Relaxed structures from a DFT study of La on Zr's site in a stack of monoclinic ZrO2(010) between TiN(001) electrodes

They can include metastable forms and reference structures, such as a clean host or a free molecule. Learned potentials proposed many of the starting structures, and made any amorphous part.

A periodic cell (LaN60O112Ti60Zr55, net moment 0.7 μB), relaxed in r2SCAN:
288
Lattice="10.6607 0 0 3.6445 10.1684 0 0.1102 0.0105 29.9772" pbc="T T T"
Ti 9.647 1.478 0.03
Ti 5.586 2.387 0.029
Ti 1.376 3.22 0.009
Ti 10.278 5.737 0.031
N 8.231 6.116 0.005
Ti 4.482 9.02 0.019
Ti 3.15 0.617 0.066
N 7.604 1.909 0.072
Ti 7.909 4.015 0.099
N 5.875 4.426 0.054
Ti 3.797 4.856 0.057
N 12.36 5.263 0.063
Ti 6.188 6.521 0.061
Ti 12.663 7.287 0.077
N 10.626 7.8 0.073
Ti 8.553 8.167 0.086
N 6.482 8.665 0.068
Ti 10.898 9.967 0.099
Ti 5.228 0.188 2.112
N 3.149 0.618 2.094
Ti 1.079 1.027 2.091
N 9.677 1.456 2.101
N 5.535 2.311 2.109
Ti 3.457 2.75 2.108
N 1.4 3.144 2.094
Ti 10.003 3.56 2.062
N 7.934 4 2.113
N 3.78 4.848 2.117
Ti 12.366 5.263 2.141
N 10.302 5.686 2.12
N 6.168 6.539 2.12
Ti 4.1 6.956 2.132
N 12.692 7.381 2.126
Ti 10.631 7.796 2.146
N 8.554 8.237 2.136
Ti 6.476 8.665 2.137
N 4.411 9.08 2.089
Ti 12.997 9.511 2.066
N 10.938 9.928 2.146
Ti 7.613 1.887 2.154
Ti 5.85 4.416 2.151
Ti 8.238 6.125 2.157
N 5.219 0.186 4.216
Ti 3.144 0.611 4.187
N 1.081 1.03 4.2
Ti 9.681 1.451 4.216
N 7.607 1.875 4.237
Ti 5.534 2.304 4.224
N 3.466 2.725 4.202
Ti 1.385 3.149 4.231
N 9.992 3.567 4.23
Ti 7.938 3.984 4.238
N 5.855 4.416 4.234
Ti 3.78 4.84 4.217
N 12.373 5.263 4.242
Ti 10.31 5.673 4.245
N 8.239 6.11 4.233
Ti 6.17 6.533 4.224
N 4.1 6.962 4.211
Ti 12.685 7.393 4.23
Ti 8.557 8.234 4.23
N 6.482 8.659 4.223
Ti 4.399 9.092 4.216
N 13.006 9.503 4.227
Ti 10.953 9.922 4.24
N 10.621 7.806 4.252
Ti 5.21 0.192 6.303
N 3.148 0.602 6.321
Ti 1.082 1.038 6.308
N 9.674 1.448 6.346
Ti 7.597 1.848 6.324
N 5.536 2.293 6.347
Ti 3.471 2.699 6.29
N 1.399 3.145 6.33
N 7.921 3.978 6.325
Ti 5.854 4.417 6.341
N 3.787 4.84 6.305
N 10.307 5.682 6.343
Ti 8.246 6.102 6.311
N 6.171 6.54 6.313
Ti 4.095 6.974 6.285
N 12.691 7.387 6.335
N 8.547 8.229 6.334
Ti 6.487 8.657 6.313
N 4.416 9.087 6.319
N 10.933 9.919 6.335
Ti 9.985 3.564 6.402
Ti 12.383 5.268 6.367
Ti 10.614 7.803 6.375
Ti 13.012 9.501 6.384
Ti 3.826 4.847 8.345
N 5.209 0.175 8.4
Ti 3.166 0.624 8.442
N 1.077 1.054 8.415
Ti 9.666 1.445 8.408
Ti 5.489 2.24 8.433
N 3.469 2.711 8.383
Ti 1.472 3.081 8.379
Ti 7.886 3.954 8.37
Ti 10.239 5.671 8.387
N 8.244 6.088 8.383
Ti 6.174 6.564 8.373
N 4.109 6.972 8.358
Ti 12.778 7.409 8.385
Ti 8.481 8.257 8.382
Ti 4.479 9.07 8.373
Ti 10.872 9.959 8.375
N 7.581 1.832 8.472
N 5.858 4.415 8.466
N 12.4 5.282 8.498
N 10.598 7.792 8.508
N 6.484 8.651 8.501
N 9.974 3.562 8.584
N 13.039 9.505 8.563
O 3.038 0.49 10.407
O 3.873 4.842 10.404
O 6.229 6.55 10.404
O 4.499 9.087 10.445
O 11.044 9.781 10.446
O 1.369 3.257 10.465
O 7.825 3.728 10.52
O 5.584 2.416 10.583
O 12.614 7.466 10.624
O 8.439 8.226 10.556
O 9.482 1.477 10.656
Zr 5.867 4.582 10.688
Zr 2.009 5.347 10.7
O 10.465 5.629 10.652
Zr 10.356 7.785 10.683
Zr 9.815 3.631 10.796
Zr 13.254 9.498 10.837
Zr 6.435 8.51 11.011
Zr 7.199 1.517 11.255
Zr 1.799 1.508 11.536
O 10.802 3.066 12.623
O 0.52 0.361 12.674
O 6.022 0.506 12.722
O 5.474 4.734 12.717
O 6.802 9.801 12.744
O 12.292 9.931 12.684
O 8.317 5.177 12.84
O 2.411 5.295 12.767
O 5.38 7.579 12.752
O 10.569 7.618 12.76
O 2.813 2.374 13.004
O 7.97 2.461 12.977
Zr 9.702 1.422 13.665
Zr 4.153 6.119 13.709
Zr 4.432 1.172 13.762
Zr 9.429 6.342 13.932
Zr 6.94 4.128 14.045
Zr 1.477 3.829 14.095
Zr 10.846 9.299 14.063
Zr 5.486 9.097 14.177
O 4.966 2.882 14.702
O 3.78 7.909 14.702
O 9.04 8.143 14.721
O 10.823 5.326 15.029
O 10.319 2.799 15.061
O 8.635 0.376 15.172
O 2.839 5.232 15.236
O 5.456 5.377 15.216
O 0.666 0.235 15.348
O 3.333 0.285 15.265
O 5.98 0.337 15.307
O 8.099 5.417 15.364
O 11.794 8.016 15.53
O 2.229 2.834 15.634
O 7.473 2.952 15.663
O 6.448 8.004 15.662
Zr 13.556 9.083 16.245
Zr 4.029 3.851 16.277
Zr 9.256 3.872 16.394
Zr 8.238 9.105 16.352
Zr 11.978 6.217 16.665
Zr 1.999 1.124 16.816
Zr 7.327 1.223 16.772
Zr 6.578 6.273 16.789
O 3.819 2.184 17.448
O 2.953 7.335 17.386
O 8.287 7.354 17.438
O 9.051 2.29 17.593
O 10.506 4.747 17.745
O 12.34 10.057 17.739
O 5.149 4.858 17.787
O 9.498 10.039 17.766
O 2.5 4.853 17.904
O 4.252 9.9 17.853
O 6.875 9.934 17.945
O 7.797 4.875 17.954
O 10.923 7.088 18.122
O 1.117 2.221 18.263
O 6.443 2.257 18.297
O 5.624 7.28 18.332
Zr 3.864 6.224 18.91
Zr 9.2 6.189 18.92
Zr 10.063 1.136 18.979
Zr 4.704 1.158 19
La 11.031 8.993 19.346
Zr 6.493 3.976 19.406
Zr 11.844 3.983 19.368
Zr 5.616 9.038 19.403
O 4.711 2.946 20.033
O 3.758 7.992 20.019
O 10.1 2.896 20.075
O 9.048 7.87 20.108
O 3.415 0.237 20.491
O 0.803 0.255 20.504
O 7.918 5.329 20.477
O 2.583 5.376 20.458
O 5.249 5.38 20.529
O 10.601 5.369 20.459
O 5.994 0.349 20.603
O 8.86 0.337 20.61
O 2.103 2.879 20.846
O 7.362 2.879 20.915
O 6.484 8.007 21.001
O 11.778 8.022 21.299
Zr 9.154 3.912 21.527
Zr 3.82 3.962 21.538
Zr 8.299 9.003 21.576
Zr 13.637 8.969 21.606
Zr 2.08 1.123 21.983
Zr 6.568 6.219 22.013
Zr 11.881 6.175 22.048
Zr 7.366 1.175 22.073
O 3.802 2.254 22.672
O 9.081 2.255 22.74
O 2.994 7.229 22.706
O 8.354 7.308 22.841
O 10.461 4.745 22.967
O 4.224 9.891 23.001
O 9.536 9.985 23.044
O 5.142 4.776 23.086
O 7.755 4.807 23.142
O 2.47 4.735 23.158
O 1.028 2.226 23.348
O 5.545 7.252 23.433
O 6.875 10.054 23.375
O 12.154 10.04 23.495
O 6.465 2.265 23.629
O 11.058 7.089 23.769
Zr 10.121 1.161 24.143
Zr 4.741 1.315 24.233
Zr 9.254 5.912 24.174
Zr 3.841 6.123 24.199
Zr 10.624 8.957 24.53
Zr 5.511 8.901 24.572
Zr 12.021 3.743 24.686
Zr 6.368 4.154 24.718
O 3.99 7.731 25.517
O 5.666 0.04 25.64
O 0.753 0.196 25.566
O 10.25 2.578 25.58
O 4.997 2.862 25.582
O 10.625 4.943 25.613
O 2.512 2.408 25.711
O 7.938 5.192 25.723
O 2.406 5.527 25.661
O 5.209 5.496 25.673
O 9.594 7.377 25.69
O 6.877 8.321 25.859
O 11.95 8.689 26.007
Zr 11.537 6.631 26.496
Zr 7.835 7.003 26.922
Zr 4.331 6.751 27.325
Zr 1.312 0.959 27.375
Zr 3.761 2.993 27.353
Zr 10.135 3.667 27.45
Zr 5.442 0.186 27.722
O 3.317 0.839 27.814
Zr 12.927 9.467 27.759
O 9.939 1.362 27.878
O 1.461 3.061 27.914
O 10.407 5.689 27.94
O 12.943 7.309 27.923
O 4.408 9.111 27.922
O 5.546 2.238 28.004
O 3.869 4.876 27.986
O 6.209 6.593 28.009
O 11.041 10.102 28.036
O 8.702 8.362 28.058
N 10.08 3.596 29.841
N 1.212 1.02 29.892
N 3.574 2.774 29.918
N 4.216 6.964 29.924
N 13.09 9.494 29.916
N 5.322 0.209 29.964

A periodic cell (LaN60O112Ti60Zr55, net moment 0.7 μB), relaxed in HSE06:
288
Lattice="10.6607 0 0 3.6445 10.1684 0 0.1102 0.0105 29.9772" pbc="T T T"
N 5.181 0.166 0.006
Ti 5.574 2.365 0.043
Ti 1.367 3.217 0.037
N 8.217 6.071 0.032
Ti 3.166 0.601 0.127
Ti 9.606 1.442 0.066
N 7.588 1.866 0.103
Ti 7.901 3.986 0.14
N 5.862 4.39 0.069
Ti 3.797 4.812 0.083
N 12.347 5.213 0.095
Ti 10.258 5.682 0.051
Ti 6.17 6.462 0.073
Ti 12.627 7.233 0.121
N 10.602 7.755 0.098
Ti 8.548 8.097 0.108
N 6.455 8.623 0.101
Ti 4.484 8.927 0.069
Ti 10.849 9.939 0.131
Ti 5.219 0.149 2.124
N 3.135 0.578 2.113
Ti 1.057 0.98 2.11
N 9.657 1.417 2.116
N 5.518 2.276 2.118
Ti 3.443 2.715 2.136
N 1.386 3.102 2.1
Ti 9.984 3.504 2.058
N 7.919 3.962 2.132
N 3.763 4.81 2.13
N 10.286 5.643 2.131
N 6.155 6.495 2.125
N 12.673 7.343 2.141
N 8.54 8.199 2.141
N 4.392 9.037 2.101
Ti 12.968 9.496 2.063
Ti 7.597 1.85 2.184
Ti 5.841 4.38 2.168
Ti 12.344 5.22 2.168
Ti 8.219 6.09 2.186
Ti 4.089 6.914 2.162
Ti 10.609 7.752 2.168
Ti 6.472 8.616 2.159
N 10.92 9.886 2.162
N 5.201 0.154 4.218
Ti 3.121 0.582 4.171
N 1.068 0.992 4.198
Ti 9.674 1.413 4.208
N 7.591 1.843 4.238
Ti 5.514 2.28 4.242
N 3.45 2.692 4.207
Ti 1.365 3.116 4.242
N 9.979 3.53 4.234
Ti 7.931 3.947 4.232
N 5.839 4.381 4.237
Ti 3.758 4.802 4.221
N 12.359 5.225 4.245
N 8.222 6.074 4.241
Ti 6.15 6.486 4.233
N 4.086 6.921 4.219
Ti 12.666 7.36 4.221
Ti 8.547 8.197 4.229
N 6.467 8.623 4.221
Ti 4.367 9.058 4.223
N 12.99 9.467 4.229
Ti 10.954 9.889 4.248
Ti 10.301 5.625 4.263
N 10.605 7.77 4.256
Ti 5.198 0.156 6.286
N 3.132 0.569 6.314
Ti 1.062 1.003 6.279
N 9.657 1.415 6.331
Ti 7.579 1.812 6.296
N 5.524 2.261 6.344
Ti 3.462 2.656 6.269
N 1.385 3.111 6.326
N 7.907 3.947 6.311
Ti 5.851 4.399 6.342
N 3.776 4.807 6.3
N 10.294 5.653 6.33
Ti 8.239 6.074 6.29
N 6.157 6.512 6.307
Ti 4.08 6.949 6.26
N 12.674 7.351 6.323
N 8.532 8.199 6.327
Ti 6.48 8.618 6.299
N 4.399 9.056 6.312
N 10.914 9.887 6.328
Ti 9.964 3.547 6.419
Ti 12.37 5.246 6.358
Ti 10.588 7.77 6.365
Ti 12.984 9.452 6.4
Ti 1.48 3.02 8.349
Ti 3.827 4.827 8.322
N 4.09 6.946 8.333
N 5.191 0.147 8.38
Ti 3.157 0.586 8.431
N 1.06 1.027 8.369
Ti 9.644 1.414 8.372
N 7.572 1.805 8.441
Ti 5.471 2.213 8.405
N 3.457 2.679 8.361
Ti 7.865 3.922 8.352
Ti 10.215 5.637 8.361
N 8.237 6.058 8.361
Ti 6.157 6.538 8.351
Ti 12.778 7.388 8.364
Ti 8.446 8.244 8.361
Ti 4.473 9.043 8.351
Ti 10.851 9.947 8.352
N 5.846 4.39 8.457
N 12.393 5.251 8.484
N 10.578 7.769 8.492
N 6.465 8.628 8.486
N 13.021 9.481 8.545
N 9.97 3.525 8.553
O 2.971 0.465 10.379
O 1.384 3.22 10.431
O 3.868 4.822 10.373
O 6.198 6.542 10.378
O 4.455 9.045 10.434
O 11.008 9.759 10.425
O 7.838 3.741 10.505
O 8.413 8.202 10.526
O 9.458 1.454 10.624
O 5.611 2.406 10.561
O 10.466 5.6 10.629
O 12.578 7.437 10.592
Zr 9.835 3.584 10.715
Zr 5.866 4.568 10.666
Zr 2.009 5.324 10.676
Zr 10.325 7.75 10.657
Zr 13.21 9.473 10.767
Zr 6.403 8.503 10.996
Zr 7.202 1.501 11.261
Zr 1.834 1.516 11.597
O 10.844 3.076 12.592
O 12.288 9.97 12.643
O 0.547 0.411 12.716
O 6.03 0.543 12.739
O 5.491 4.744 12.705
O 2.438 5.306 12.747
O 10.536 7.651 12.741
O 6.793 9.852 12.734
O 5.404 7.605 12.751
O 7.989 2.492 12.942
O 8.288 5.255 12.888
O 2.861 2.407 13.02
Zr 9.695 1.471 13.632
Zr 4.181 6.132 13.707
Zr 4.456 1.204 13.794
Zr 9.447 6.373 13.956
Zr 1.497 3.854 14.096
Zr 6.959 4.178 14.052
Zr 10.877 9.321 14.059
Zr 5.519 9.11 14.187
O 4.99 2.899 14.741
O 3.835 7.916 14.716
O 9.114 8.156 14.774
O 10.337 2.832 15.035
O 10.861 5.356 15.023
O 8.678 0.397 15.146
O 2.873 5.243 15.22
O 5.497 5.402 15.202
O 3.375 0.302 15.279
O 6.026 0.351 15.309
O 0.73 0.217 15.394
O 8.14 5.435 15.396
O 11.855 8.044 15.501
O 2.25 2.856 15.629
O 7.532 2.97 15.634
O 6.513 8.019 15.64
Zr 13.583 9.11 16.242
Zr 4.038 3.876 16.285
Zr 9.287 3.892 16.395
Zr 8.268 9.131 16.366
Zr 11.996 6.261 16.672
Zr 2.026 1.155 16.83
Zr 7.357 1.264 16.763
Zr 6.606 6.307 16.795
O 2.946 7.383 17.407
O 3.815 2.232 17.475
O 8.276 7.4 17.476
O 9.064 2.329 17.602
O 10.521 4.791 17.745
O 12.362 10.104 17.718
O 5.162 4.903 17.779
O 9.512 10.094 17.765
O 2.51 4.909 17.897
O 4.27 9.95 17.885
O 6.898 9.979 17.948
O 7.813 4.919 17.962
O 10.904 7.146 18.073
O 1.122 2.265 18.25
O 6.448 2.306 18.266
O 5.622 7.328 18.3
Zr 9.223 6.223 18.921
Zr 3.895 6.261 18.903
Zr 4.734 1.204 19.003
Zr 10.093 1.181 18.981
La 11.051 9.04 19.326
Zr 6.522 4.006 19.411
Zr 11.868 4.017 19.368
Zr 5.645 9.074 19.403
O 3.838 8.009 20.044
O 10.148 2.928 20.087
O 4.764 2.974 20.053
O 9.109 7.893 20.134
O 2.617 5.407 20.447
O 10.635 5.399 20.443
O 0.843 0.28 20.517
O 3.449 0.268 20.497
O 5.281 5.404 20.518
O 7.946 5.351 20.477
O 6.029 0.373 20.6
O 8.903 0.357 20.608
O 2.145 2.916 20.83
O 7.422 2.894 20.882
O 6.533 8.035 20.969
O 11.876 8.041 21.203
Zr 9.174 3.941 21.523
Zr 3.839 4.001 21.529
Zr 8.325 9.034 21.563
Zr 13.685 9.004 21.581
Zr 2.108 1.176 21.997
Zr 11.896 6.241 22.033
Zr 6.583 6.274 22.017
Zr 7.399 1.213 22.078
O 3.808 2.31 22.677
O 9.101 2.29 22.74
O 2.959 7.32 22.753
O 8.303 7.349 22.838
O 10.465 4.813 22.955
O 4.23 9.944 23.025
O 9.55 10.024 23.047
O 2.48 4.822 23.128
O 5.141 4.842 23.083
O 7.764 4.848 23.121
O 1.037 2.277 23.346
O 5.533 7.314 23.421
O 6.878 10.124 23.384
O 6.454 2.326 23.558
O 10.954 7.208 23.644
O 12.144 10.127 23.562
Zr 9.247 5.974 24.148
Zr 10.152 1.218 24.167
Zr 4.782 1.356 24.21
Zr 3.848 6.198 24.194
Zr 12.021 3.841 24.633
Zr 5.5 8.973 24.58
Zr 10.643 9.01 24.559
Zr 6.352 4.197 24.692
O 5.676 0.067 25.646
O 0.836 0.287 25.626
O 10.224 2.63 25.575
O 2.641 2.704 25.6
O 5.133 2.828 25.613
O 10.612 4.991 25.605
O 2.366 5.68 25.624
O 4.057 7.768 25.552
O 7.88 5.297 25.664
O 5.143 5.473 25.673
O 9.606 7.395 25.704
O 6.892 8.407 25.843
O 11.949 8.668 26.038
Zr 11.493 6.64 26.546
Zr 7.776 7.058 26.874
Zr 3.769 2.982 27.313
Zr 4.29 6.718 27.332
Zr 10.185 3.623 27.45
Zr 1.29 0.832 27.583
Zr 5.412 0.164 27.73
O 3.321 0.852 27.754
Zr 12.874 9.433 27.827
O 9.908 1.307 27.893
O 1.469 2.968 27.933
O 5.526 2.197 28.048
O 3.838 4.842 28.003
O 10.441 5.615 27.981
O 6.182 6.6 28.001
O 12.92 7.287 27.966
O 4.361 9.033 27.977
O 8.661 8.342 28.086
O 10.997 10.046 28.074
N 1.204 0.947 29.906
N 10.075 3.545 29.858
N 3.557 2.728 29.966
N 4.201 6.92 29.955
N 13.061 9.453 29.95
